Relaxed structures: Pbcn V2C(010) on Pnma GeSe(100)

3 cells of V2C(010) on 4 of GeSe(100), with [100] along [001]; the film is strained by +1.5% and +1.0% in the plane and −1.0% along its normal. The learned potential PET-MAD placed the film on the substrate, for up to three pairs of terminations. DFT then relaxed up to 6 Å on each side of the interface, with the rest of the substrate held and the rest of the film rigid, and the same atoms of each slab alone.

The interface (30 C, 40 Ge, 40 Se and 60 V atoms), relaxed in r2SCAN+rVV10:
170
Lattice="0 4.5711 0 -15.1417 0 0 0 0 53.76" pbc="T T F"
Ge -12.308 2.819 7.223
Ge -8.523 2.819 7.223
Ge -4.737 2.819 7.223
Ge -0.952 2.819 7.223
Se -14.198 4.536 7.435
Se -10.413 4.536 7.435
Se -6.628 4.536 7.435
Se -2.842 4.536 7.435
Se -12.305 2.262 9.696
Se -8.519 2.262 9.696
Se -4.734 2.262 9.696
Se -0.948 2.262 9.696
Ge -14.198 0.552 9.912
Ge -10.412 0.552 9.912
Ge -6.627 0.552 9.912
Ge -2.841 0.552 9.912
Ge -12.303 4.04 12.739
Ge -8.517 4.04 12.739
Ge -4.732 4.04 12.739
Ge -0.946 4.04 12.739
Se -14.195 2.337 13.007
Se -10.41 2.337 13.007
Se -6.625 2.337 13.007
Se -2.839 2.337 13.007
Se -12.303 0.052 15.235
Se -8.517 0.052 15.235
Se -4.732 0.052 15.235
Se -0.946 0.052 15.235
Ge -14.195 1.754 15.503
Ge -10.41 1.754 15.503
Ge -6.625 1.754 15.503
Ge -2.839 1.754 15.503
Ge -12.303 2.817 18.191
Ge -8.517 2.817 18.191
Ge -4.732 2.817 18.191
Ge -0.946 2.817 18.191
Se -14.195 4.519 18.459
Se -10.41 4.519 18.459
Se -6.625 4.519 18.459
Se -2.839 4.519 18.459
Se -12.303 2.234 20.688
Se -8.517 2.234 20.688
Se -4.732 2.234 20.688
Se -0.946 2.234 20.688
Ge -14.195 0.531 20.955
Ge -10.41 0.531 20.955
Ge -6.625 0.531 20.955
Ge -2.839 0.531 20.955
Ge -12.303 4.04 23.643
Ge -8.517 4.04 23.643
Ge -4.732 4.04 23.643
Ge -0.946 4.04 23.643
Se -14.195 2.337 23.911
Se -10.41 2.337 23.911
Se -6.625 2.337 23.911
Se -2.839 2.337 23.911
Se -12.303 0.052 26.14
Se -8.517 0.052 26.14
Se -4.732 0.052 26.14
Se -0.946 0.052 26.14
Ge -14.195 1.754 26.408
Ge -10.41 1.754 26.408
Ge -6.625 1.754 26.408
Ge -2.839 1.754 26.408
Ge -0.986 3.181 28.621
Ge -8.376 3.217 28.771
Ge -12.278 2.967 29.127
Se -2.833 0.17 29.224
Se -10.414 0.148 29.3
Se -14.196 0.09 29.373
Ge -4.747 3.079 29.352
Se -6.636 0.165 29.497
Ge -10.53 0.744 31.79
Se -12.348 2.514 31.788
Se -0.603 2.232 31.871
Se -9.043 2.711 31.9
Ge -14.115 4.271 31.942
Ge -2.377 0.253 31.995
Se -4.148 3.025 32.001
Ge -6.41 1.26 32.556
V -10.8 3.688 33.646
V -14.003 1.361 33.73
C -7.348 0.109 33.883
C -12.406 0.228 33.865
V -8.878 1.341 33.888
V -3.941 1.375 33.911
V -5.748 3.571 33.86
V -0.725 3.621 33.869
C -2.317 0.238 33.971
C -9.875 0.18 35.147
V -11.453 1.422 35.086
V -13.318 3.585 35.109
C -14.91 0.235 35.169
C -4.828 0.164 35.222
V -6.436 1.375 35.24
V -1.349 1.45 35.192
V -8.289 3.532 35.169
V -3.241 3.546 35.197
V -14.019 1.33 36.641
C -12.379 2.495 36.561
C -7.358 2.479 36.646
C -2.285 2.501 36.649
V -10.743 3.669 36.631
V -8.994 1.298 36.676
V -3.921 1.313 36.684
V -5.712 3.645 36.684
V -0.647 3.68 36.681
V -11.515 1.329 37.97
V -6.453 1.336 38.024
V -1.392 1.331 38.008
C -14.893 2.498 38.035
C -9.877 2.492 38.033
V -13.249 3.655 37.974
V -8.236 3.655 37.998
V -3.179 3.654 38.013
C -4.812 2.486 38.052
C -12.383 0.207 39.446
C -7.336 0.207 39.446
C -2.289 0.207 39.446
V -14.014 1.364 39.489
V -8.967 1.364 39.489
V -3.92 1.364 39.489
V -10.752 3.621 39.488
V -5.705 3.621 39.488
V -0.658 3.621 39.488
V -11.49 1.36 40.836
V -6.442 1.36 40.836
V -1.395 1.36 40.836
V -13.277 3.62 40.83
V -8.23 3.62 40.83
V -3.183 3.62 40.83
C -14.907 0.206 40.876
C -9.86 0.206 40.876
C -4.812 0.206 40.876
V -14.02 1.334 42.319
V -8.973 1.334 42.319
V -3.926 1.334 42.319
C -12.384 2.49 42.269
C -7.337 2.49 42.269
C -2.289 2.49 42.269
V -10.747 3.647 42.32
V -5.7 3.647 42.32
V -0.653 3.647 42.32
V -11.491 1.315 43.647
V -6.443 1.315 43.647
V -1.396 1.315 43.647
V -13.277 3.664 43.649
V -8.229 3.664 43.649
V -3.182 3.664 43.649
C -14.908 2.489 43.689
C -9.861 2.489 43.689
C -4.813 2.489 43.689
C -12.382 0.202 45.109
C -7.335 0.202 45.109
C -2.287 0.202 45.109
V -13.995 1.439 45.185
V -8.947 1.439 45.185
V -3.9 1.439 45.185
V -10.772 3.537 45.185
V -5.725 3.537 45.185
V -0.677 3.537 45.185
V -11.395 1.342 46.362
V -6.348 1.342 46.362
V -1.3 1.342 46.362
V -13.37 3.63 46.36
V -8.323 3.63 46.36
V -3.276 3.63 46.36
C -14.906 0.202 46.512
C -9.858 0.202 46.512
C -4.811 0.202 46.512

The strained slab of Pbcn V2C(010) alone (30 C and 60 V atoms), relaxed in r2SCAN+rVV10:
90
Lattice="0 4.5711 0 -15.1417 0 0 0 0 25.92" pbc="T T F"
C -12.382 0.195 6.689
C -7.335 0.194 6.69
C -2.288 0.194 6.689
V -13.955 1.327 6.741
V -8.908 1.325 6.74
V -3.86 1.325 6.741
V -10.81 3.635 6.74
V -5.763 3.634 6.741
V -0.715 3.634 6.741
V -11.458 1.428 7.93
V -6.411 1.427 7.93
V -1.364 1.427 7.93
V -13.306 3.533 7.93
V -8.259 3.533 7.929
V -3.212 3.533 7.93
C -14.905 0.195 8.008
C -9.858 0.195 8.009
C -4.811 0.195 8.008
C -12.382 2.481 9.43
C -7.335 2.48 9.43
C -2.288 2.48 9.43
V -14.019 1.319 9.465
V -8.972 1.319 9.465
V -3.924 1.318 9.465
V -10.745 3.642 9.465
V -5.698 3.642 9.464
V -0.651 3.642 9.464
V -11.496 1.323 10.799
V -6.449 1.323 10.799
V -1.402 1.323 10.799
C -14.905 2.481 10.844
C -9.858 2.481 10.844
C -4.811 2.481 10.844
V -13.268 3.64 10.798
V -8.22 3.639 10.798
V -3.173 3.639 10.798
C -12.381 0.195 12.246
C -7.334 0.195 12.246
C -2.287 0.195 12.246
V -14.012 1.353 12.289
V -8.965 1.353 12.289
V -3.918 1.353 12.289
V -10.75 3.61 12.288
V -5.703 3.61 12.288
V -0.656 3.61 12.288
V -11.488 1.349 13.636
V -6.44 1.349 13.636
V -1.393 1.349 13.636
V -13.275 3.609 13.63
V -8.228 3.609 13.63
V -3.18 3.609 13.63
C -14.905 0.195 13.676
C -9.857 0.195 13.676
C -4.81 0.195 13.676
V -14.018 1.323 15.119
V -8.971 1.323 15.119
V -3.924 1.323 15.119
C -12.382 2.479 15.069
C -7.334 2.479 15.069
C -2.287 2.479 15.069
V -10.745 3.635 15.12
V -5.698 3.635 15.12
V -0.651 3.635 15.12
V -11.489 1.303 16.447
V -6.441 1.303 16.447
V -1.394 1.303 16.447
V -13.274 3.652 16.449
V -8.227 3.652 16.449
V -3.18 3.652 16.449
C -14.906 2.477 16.489
C -9.858 2.477 16.489
C -4.811 2.477 16.489
C -12.38 0.191 17.909
C -7.332 0.191 17.909
C -2.285 0.191 17.909
V -13.992 1.428 17.985
V -8.945 1.428 17.985
V -3.898 1.428 17.985
V -10.77 3.525 17.985
V -5.723 3.525 17.985
V -0.675 3.525 17.985
V -11.393 1.331 19.162
V -6.346 1.331 19.162
V -1.298 1.331 19.162
V -13.368 3.619 19.16
V -8.321 3.619 19.16
V -3.274 3.619 19.16
C -14.903 0.191 19.312
C -9.856 0.191 19.312
C -4.809 0.191 19.312

The interface (30 C, 40 Ge, 40 Se and 60 V atoms), relaxed in r2SCAN+rVV10:
170
Lattice="0 4.5711 0 -15.1417 0 0 0 0 53.76" pbc="T T F"
Ge -12.308 2.819 7.221
Ge -8.523 2.819 7.221
Ge -4.737 2.819 7.221
Ge -0.952 2.819 7.221
Se -14.198 4.536 7.434
Se -10.413 4.536 7.434
Se -6.628 4.536 7.434
Se -2.842 4.536 7.434
Se -12.305 2.262 9.694
Se -8.519 2.262 9.694
Se -4.734 2.262 9.694
Se -0.948 2.262 9.694
Ge -14.198 0.552 9.91
Ge -10.412 0.552 9.91
Ge -6.627 0.552 9.91
Ge -2.841 0.552 9.91
Ge -12.303 4.04 12.738
Ge -8.517 4.04 12.738
Ge -4.732 4.04 12.738
Ge -0.946 4.04 12.738
Se -14.195 2.337 13.006
Se -10.41 2.337 13.006
Se -6.625 2.337 13.006
Se -2.839 2.337 13.006
Se -12.303 0.052 15.234
Se -8.517 0.052 15.234
Se -4.732 0.052 15.234
Se -0.946 0.052 15.234
Ge -14.195 1.754 15.502
Ge -10.41 1.754 15.502
Ge -6.625 1.754 15.502
Ge -2.839 1.754 15.502
Ge -12.303 2.817 18.19
Ge -8.517 2.817 18.19
Ge -4.732 2.817 18.19
Ge -0.946 2.817 18.19
Se -14.195 4.519 18.458
Se -10.41 4.519 18.458
Se -6.625 4.519 18.458
Se -2.839 4.519 18.458
Se -12.303 2.234 20.686
Se -8.517 2.234 20.686
Se -4.732 2.234 20.686
Se -0.946 2.234 20.686
Ge -14.195 0.531 20.954
Ge -10.41 0.531 20.954
Ge -6.625 0.531 20.954
Ge -2.839 0.531 20.954
Ge -12.303 4.04 23.642
Ge -8.517 4.04 23.642
Ge -4.732 4.04 23.642
Ge -0.946 4.04 23.642
Se -14.195 2.337 23.91
Se -10.41 2.337 23.91
Se -6.625 2.337 23.91
Se -2.839 2.337 23.91
Se -12.303 0.052 26.138
Se -8.517 0.052 26.138
Se -4.732 0.052 26.138
Se -0.946 0.052 26.138
Ge -14.195 1.754 26.406
Ge -10.41 1.754 26.406
Ge -6.625 1.754 26.406
Ge -2.839 1.754 26.406
Ge -4.623 3.192 28.502
Se -2.781 0.143 29.148
Ge -8.488 2.894 29.127
Ge -12.432 3.035 29.127
Se -10.392 0.048 29.284
Se -6.608 0.074 29.323
Ge -0.902 3.023 29.402
Se -14.159 0.105 29.602
Ge -10.187 0.668 31.708
Se -8.458 2.501 31.804
Ge -6.697 4.29 31.834
Ge -3.354 0.245 31.926
Se -5.093 2.314 31.888
Se -11.773 2.553 31.865
Se -1.597 2.992 31.988
Ge -14.334 1.262 32.592
V -10.06 3.696 33.642
V -6.74 1.267 33.712
C -13.43 0.041 33.814
V -15.108 3.589 33.799
C -8.387 0.177 33.865
C -3.349 0.216 33.906
V -11.787 1.132 33.874
V -1.61 1.154 33.855
V -5.037 3.758 33.872
C -10.913 2.47 35.08
C -5.889 2.463 35.133
V -9.272 1.323 35.191
V -4.239 1.346 35.248
C -0.811 2.425 35.197
V -12.579 3.57 35.224
V -7.537 3.606 35.208
V -2.452 3.58 35.226
V -14.31 1.265 35.301
V -6.761 1.294 36.533
V -10.071 3.635 36.503
V -11.774 1.316 36.57
V -1.721 1.281 36.583
C -13.439 2.449 36.648
C -8.418 2.466 36.606
C -3.353 2.465 36.634
V -15.086 3.609 36.564
V -5.005 3.624 36.574
C -10.917 0.17 37.994
C -5.892 0.177 38
C -0.832 0.162 38.011
V -14.338 1.328 38.077
V -9.276 1.341 38.054
V -4.245 1.335 38.068
V -12.569 3.591 38.058
V -7.539 3.581 38.053
V -2.48 3.583 38.074
C -13.455 0.172 39.45
C -8.408 0.172 39.45
C -3.361 0.172 39.45
V -11.8 1.329 39.389
V -6.753 1.329 39.389
V -1.706 1.329 39.389
V -15.11 3.587 39.391
V -10.063 3.587 39.391
V -5.016 3.587 39.391
C -10.931 2.458 40.849
C -5.884 2.458 40.849
C -0.837 2.458 40.849
V -14.347 1.301 40.891
V -9.3 1.301 40.891
V -4.253 1.301 40.891
V -12.562 3.615 40.892
V -7.515 3.615 40.892
V -2.467 3.615 40.892
V -11.818 1.304 42.222
V -6.771 1.304 42.222
V -1.724 1.304 42.222
V -15.089 3.609 42.223
V -10.042 3.609 42.223
V -4.995 3.609 42.223
C -13.454 2.456 42.278
C -8.406 2.456 42.278
C -3.359 2.456 42.278
C -10.928 0.17 43.646
C -5.881 0.17 43.646
C -0.834 0.17 43.646
V -14.337 1.318 43.716
V -9.29 1.318 43.716
V -4.243 1.318 43.716
V -12.569 3.598 43.708
V -7.522 3.598 43.708
V -2.474 3.598 43.708
V -11.794 1.306 45.084
V -6.747 1.306 45.084
V -1.7 1.306 45.084
V -15.117 3.598 45.079
V -10.07 3.598 45.079
V -5.022 3.598 45.079
C -13.454 0.164 45.154
C -8.407 0.164 45.154
C -3.36 0.164 45.154
V -14.338 1.504 46.343
V -9.291 1.504 46.343
V -4.244 1.504 46.343
V -12.585 3.377 46.338
V -7.537 3.377 46.338
V -2.49 3.377 46.338
C -10.931 2.455 46.531
C -5.883 2.455 46.531
C -0.836 2.455 46.531

The strained slab of Pbcn V2C(010) alone (30 C and 60 V atoms), relaxed in r2SCAN+rVV10:
90
Lattice="0 4.5711 0 -15.1417 0 0 0 0 25.92" pbc="T T F"
C -13.448 0.133 6.606
C -8.4 0.133 6.606
C -3.353 0.133 6.606
V -11.848 1.098 6.769
V -6.801 1.099 6.769
V -1.754 1.099 6.769
V -15.047 3.737 6.768
V -10 3.736 6.768
V -4.953 3.737 6.768
C -10.924 2.418 7.938
C -5.877 2.418 7.938
C -0.83 2.418 7.938
V -14.32 1.278 8.036
V -9.272 1.278 8.036
V -4.225 1.278 8.036
V -12.576 3.558 8.036
V -7.529 3.558 8.036
V -2.482 3.558 8.036
V -11.787 1.265 9.378
V -6.739 1.265 9.378
V -1.692 1.265 9.378
C -13.448 2.418 9.449
C -8.401 2.418 9.449
C -3.353 2.418 9.449
V -15.11 3.572 9.378
V -10.062 3.572 9.378
V -5.015 3.572 9.378
C -10.925 0.133 10.825
C -5.877 0.133 10.825
C -0.83 0.133 10.825
V -14.325 1.292 10.875
V -9.278 1.292 10.875
V -4.23 1.292 10.875
V -12.571 3.545 10.875
V -7.524 3.545 10.875
V -2.477 3.545 10.875
V -11.793 1.29 12.206
V -6.746 1.29 12.206
V -1.699 1.29 12.206
V -15.103 3.548 12.207
V -10.056 3.548 12.207
V -5.009 3.548 12.207
C -13.448 0.133 12.266
C -8.401 0.133 12.266
C -3.354 0.133 12.266
V -14.34 1.262 13.707
V -9.293 1.262 13.707
V -4.245 1.262 13.707
C -10.924 2.419 13.665
C -5.877 2.419 13.665
C -0.829 2.419 13.665
V -12.555 3.576 13.708
V -7.508 3.576 13.708
V -2.46 3.576 13.708
V -11.811 1.265 15.038
V -6.764 1.265 15.038
V -1.717 1.265 15.038
V -15.082 3.57 15.039
V -10.035 3.57 15.039
V -4.987 3.57 15.039
C -13.447 2.418 15.095
C -8.399 2.418 15.095
C -3.352 2.418 15.095
C -10.921 0.131 16.462
C -5.874 0.131 16.462
C -0.827 0.131 16.462
V -14.33 1.279 16.532
V -9.283 1.279 16.532
V -4.236 1.279 16.532
V -12.562 3.559 16.524
V -7.514 3.559 16.524
V -2.467 3.559 16.524
V -11.787 1.267 17.9
V -6.74 1.267 17.9
V -1.692 1.267 17.9
V -15.11 3.559 17.896
V -10.062 3.559 17.896
V -5.015 3.559 17.896
C -13.447 0.125 17.971
C -8.4 0.125 17.971
C -3.353 0.125 17.971
V -14.331 1.465 19.159
V -9.284 1.465 19.159
V -4.236 1.465 19.159
V -12.577 3.338 19.154
V -7.53 3.338 19.154
V -2.483 3.338 19.154
C -10.923 2.416 19.347
C -5.876 2.416 19.347
C -0.829 2.416 19.347
